Relaxed surfaces of Ag2FNO3 (P-6m2)

Miller indices refer to the conventional cell with roughly a = 5.2 Å, c = 4.4 Å. A slab's termination, or an adsorbate's site, needn't be the most stable one. Unless it was free, the lattice is the bulk crystal's, which may come from another functional.

A (10-11) slab (8 Ag, 4 F, 4 N and 12 O atoms), relaxed in r2SCAN with the first 10 atoms held:
28
Lattice="5.1243 0 0 2.5621 6.2425 0 0 0 26.8072" pbc="T T F"
Ag 2.562 3.58 11.882
O 5.124 3.424 12.036
Ag 5.124 6.176 12.402
N 5.124 2.529 12.922
O 1.091 2.081 13.365
O 4.033 2.081 13.365
F 2.562 5.124 13.442
Ag 5.124 0.425 15.003
O 2.562 0.269 15.157
Ag 2.562 3.021 15.523
F 5.124 5.184 8.035
Ag 2.562 0.916 8.744
Ag 5.124 3.464 9.333
O 5.124 1.036 9.434
F 2.562 2.841 9.728
N 5.124 0.078 10.246
O 3.648 5.824 10.63
O 6.6 5.824 10.63
F 5.124 2.653 16.047
N 5.124 5.744 16.155
O 4.038 5.368 16.684
O 6.21 5.368 16.684
Ag 5.124 0.813 17.72
Ag 5.124 3.63 18.218
O 2.562 3.288 18.303
N 2.562 2.241 19.026
O 1.474 1.728 19.374
O 3.65 1.728 19.374

A (10-11) slab (16 Ag, 8 F, 8 N and 24 O atoms), relaxed in r2SCAN with the first 20 atoms held:
56
Lattice="5.1243 0 0 0 12.4851 0 0 0 26.8844" pbc="T T F"
Ag 2.562 3.58 11.882
Ag 0 9.823 11.882
O 0 3.424 12.036
O 2.562 9.667 12.036
Ag 0 6.176 12.402
Ag 2.562 12.418 12.402
N 0 2.529 12.922
N 2.562 8.771 12.922
O 1.091 2.081 13.365
O 4.033 2.081 13.365
F 2.562 5.124 13.442
O 1.471 8.323 13.365
O 3.653 8.323 13.365
F 0 11.367 13.442
Ag 0 0.425 15.003
Ag 2.562 6.668 15.003
O 2.562 0.269 15.157
O 0 6.512 15.157
Ag 2.562 3.021 15.523
Ag 0 9.263 15.523
F 2.562 10.785 8.028
Ag 2.562 0.463 8.594
O 2.562 6.678 8.597
Ag 0 6.99 8.717
O 0 0.726 9.162
N 2.562 5.681 9.383
F 2.562 2.452 9.735
Ag 0 3.03 9.667
O 1.47 5.21 9.772
O 3.654 5.21 9.772
Ag 2.562 9.661 9.797
N 0 12.383 10.116
O 1.087 11.952 10.566
O 4.037 11.952 10.566
F 0 7.794 10.803
F 2.562 9.228 15.655
F 0 2.574 16.018
N 0 5.62 16.061
N 2.562 12.007 16.2
O 1.09 5.196 16.497
O 4.034 5.196 16.497
O 1.48 11.658 16.712
O 3.645 11.658 16.712
O 0 7.957 17.611
Ag 2.562 8.158 17.58
Ag 0 0.819 17.754
O 2.562 3.054 18.195
Ag 0 3.56 18.317
N 0 8.059 18.894
N 2.562 2.076 19.025
Ag 2.562 5.751 19.103
O 1.479 1.612 19.428
O 3.645 1.612 19.428
F 0 5.485 19.359
O 1.086 8.11 19.49
O 4.038 8.11 19.49

A (10-10) slab (16 Ag, 8 F, 8 N and 24 O atoms), relaxed in r2SCAN with the first 30 atoms held:
56
Lattice="4.3904 0 0 0 10.2485 0 0 0 32.1509" pbc="T T F"
Ag 0 2.562 11.638
Ag 0 7.686 11.638
F 0 0 13.117
Ag 2.195 0 13.117
F 0 5.124 13.117
Ag 2.195 5.124 13.117
O 2.195 2.562 13.336
O 2.195 7.686 13.336
N 2.195 2.562 14.596
N 2.195 7.686 14.596
O 2.195 1.471 15.226
O 2.195 3.653 15.226
O 2.195 6.595 15.226
O 2.195 8.777 15.226
Ag 0 0 16.075
Ag 0 5.124 16.075
F 0 2.562 17.555
Ag 2.195 2.562 17.555
F 0 7.686 17.555
Ag 2.195 7.686 17.555
O 2.195 0 17.774
O 2.195 5.124 17.774
N 2.195 0 19.034
N 2.195 5.124 19.034
O 2.195 1.091 19.664
O 2.195 4.033 19.664
O 2.195 6.215 19.664
O 2.195 9.158 19.664
Ag 0 2.562 20.513
Ag 0 7.686 20.513
Ag 0 0 7.683
F 0 2.146 7.874
F 0 8.102 7.874
Ag 2.195 2.641 8.433
Ag 2.195 7.608 8.433
O 2.195 0 8.824
O 2.195 5.124 8.77
N 2.195 5.124 10.025
N 2.195 0 10.094
O 2.195 1.1 10.709
O 2.195 4.027 10.651
O 2.195 6.222 10.651
O 2.195 9.148 10.709
F 0 0 21.206
F 0 5.124 21.239
Ag 2.195 0 22.091
Ag 2.195 5.124 22.053
O 2.195 2.698 22.286
O 2.195 7.55 22.286
N 2.195 2.607 23.566
N 2.195 7.641 23.566
Ag 0 5.124 23.813
O 2.195 1.518 24.114
O 2.195 8.731 24.114
O 2.195 3.692 24.237
O 2.195 6.556 24.237

A (30-31) slab (32 Ag, 16 F, 16 N and 48 O atoms), relaxed in r2SCAN with the first 38 atoms held:
112
Lattice="10.2485 0 0 2.5621 13.8988 0 0 0 25.6145" pbc="T T F"
O 5.124 9.859 10.913
O 10.249 9.859 10.913
O 1.091 5.095 11.301
O 4.033 5.095 11.301
O 6.215 5.095 11.301
O 9.158 5.095 11.301
Ag 2.562 2.744 11.405
Ag 7.686 2.744 11.405
F 2.562 12.01 11.405
F 7.686 12.01 11.405
Ag 5.124 0.191 12.106
Ag 10.249 0.191 12.106
N 5.124 9.457 12.106
N 10.249 9.457 12.106
O 2.562 0.121 12.314
O 7.686 0.121 12.314
O 4.033 9.256 12.703
O 6.215 9.256 12.703
O 9.158 9.256 12.703
O 11.339 9.256 12.703
F 5.124 2.271 12.807
F 10.249 2.271 12.807
Ag 2.562 6.904 12.807
Ag 7.686 6.904 12.807
Ag 5.124 4.352 13.508
Ag 10.249 4.352 13.508
N 5.124 13.618 13.508
N 10.249 13.618 13.508
O 2.562 4.282 13.716
O 7.686 4.282 13.716
O 4.033 13.416 14.105
O 6.215 13.416 14.105
O 9.158 13.416 14.105
O 11.339 13.416 14.105
F 5.124 6.432 14.209
F 10.249 6.432 14.209
Ag 2.562 11.065 14.209
Ag 7.686 11.065 14.209
O 7.293 9.544 7.239
F 6.876 5.119 7.328
Ag 4.64 5.393 7.343
O 2.197 7.238 7.411
N 8.451 9.093 7.393
N 3.428 7.423 7.494
F 2.934 3.819 7.622
Ag 2.881 1.631 7.748
F 5.847 13.4 7.803
O 3.796 8.46 8.098
Ag 6.572 11.459 8.084
O 9.028 9.4 8.462
Ag 7.804 3.398 8.59
O 9.985 3.059 8.834
Ag 11.101 8.349 8.917
O 5.551 3.141 9.001
Ag 7.802 6.198 9.013
Ag 5.857 8.412 9.087
Ag 2.489 5.294 9.286
N 10.227 2.039 9.545
O 10.237 5.907 9.6
N 5.313 2.096 9.667
O 5.117 6.123 9.727
O 1.162 1.706 9.756
O 4.139 1.76 9.916
O 9.279 1.376 10.028
O 6.268 1.383 10.071
Ag 7.73 10.143 10.292
F 2.367 7.533 10.576
F 7.622 7.748 10.6
Ag 2.665 9.851 10.558
N 10.238 5.368 10.735
N 5.132 5.436 10.777
Ag 10.398 12.181 10.928
N 2.594 3.502 14.721
F 9.926 10.768 14.828
N 7.721 3.932 14.963
Ag 5.204 8.48 14.958
Ag 10.078 8.473 15.01
O 7.603 8.074 15.144
F 5.568 10.782 15.142
O 1.51 3.082 15.194
O 3.678 3.156 15.212
O 8.819 3.715 15.492
O 2.93 9.16 15.484
O 6.655 3.826 15.585
N 7.615 7.56 16.347
Ag 10.634 12.258 16.314
Ag 5.302 12.743 16.303
N 2.493 8.861 16.668
O 8.675 7.182 16.824
O 11.538 8.678 16.848
Ag 2.196 1.834 17.043
O 6.531 7.496 16.962
O 8.042 12.391 17.017
O 2.889 12.963 16.961
F 7.675 0.428 17.457
F 2.593 5.116 17.514
Ag 5.361 9.703 17.479
Ag 9.913 1.033 17.636
O 3.305 8.748 17.603
Ag 5.594 0.52 17.719
O 7.5 10.407 17.722
Ag 4.138 3.744 17.846
F 3.509 0.358 17.93
Ag 0.857 4.055 17.931
N 2.898 12.023 17.894
N 7.81 11.575 18.027
Ag 7.574 3.012 18.092
O 5.63 2.446 18.248
O 12.077 11.51 18.209
O 3.995 11.683 18.349
O 9.566 2.874 18.435
O 7.916 11.988 19.162

A (11-22) slab (14 Ag, 7 F, 7 N and 21 O atoms), relaxed in r2SCAN with the first 21 atoms held:
49
Lattice="6.7479 0 0 0 8.8755 0 0 0 26.7789" pbc="T T F"
O 5.402 8.026 11.244
O 5.113 3.588 11.491
F 0.911 1.479 12.201
O 4.285 1.699 12.201
N 4.285 2.958 12.201
Ag 0.911 4.438 12.201
Ag 4.285 5.917 12.201
O 3.456 3.588 12.911
O 3.168 8.026 13.158
Ag 5.713 0 13.868
Ag 2.339 1.479 13.868
F 5.713 5.917 13.868
O 2.339 6.136 13.868
N 2.339 7.396 13.868
O 1.511 8.026 14.578
O 1.222 3.588 14.825
F 3.768 1.479 15.535
O 0.394 1.699 15.535
N 0.394 2.958 15.535
Ag 3.768 4.438 15.535
Ag 0.394 5.917 15.535
F 6.61 5.041 7.864
Ag 5.419 3.382 8.38
F 4.816 1.338 8.89
O 2.934 3.731 8.942
Ag 1.494 5.857 8.981
O 1.999 1.758 9.084
N 2.046 2.966 9.361
O 0.346 7.973 9.873
Ag 3.331 8.791 9.888
O 1.095 3.465 10.069
Ag 6.425 1.459 10.398
F 2.964 6.637 10.406
N 6.335 7.386 10.667
O 6.458 6.157 10.882
O 6.331 3.601 16.249
F 3.752 6.577 16.544
Ag 5.31 0.486 16.71
Ag 2.642 8.429 17.006
O 6.638 7.639 17.358
Ag 2.098 5.328 17.661
Ag 4.712 4.219 18.199
O 1.795 1.191 18.277
N 6.044 6.95 18.263
O 3.719 2.21 18.428
O 6.421 5.729 18.383
N 2.453 2.234 18.5
O 1.847 3.293 18.782
O 5.145 7.416 18.933
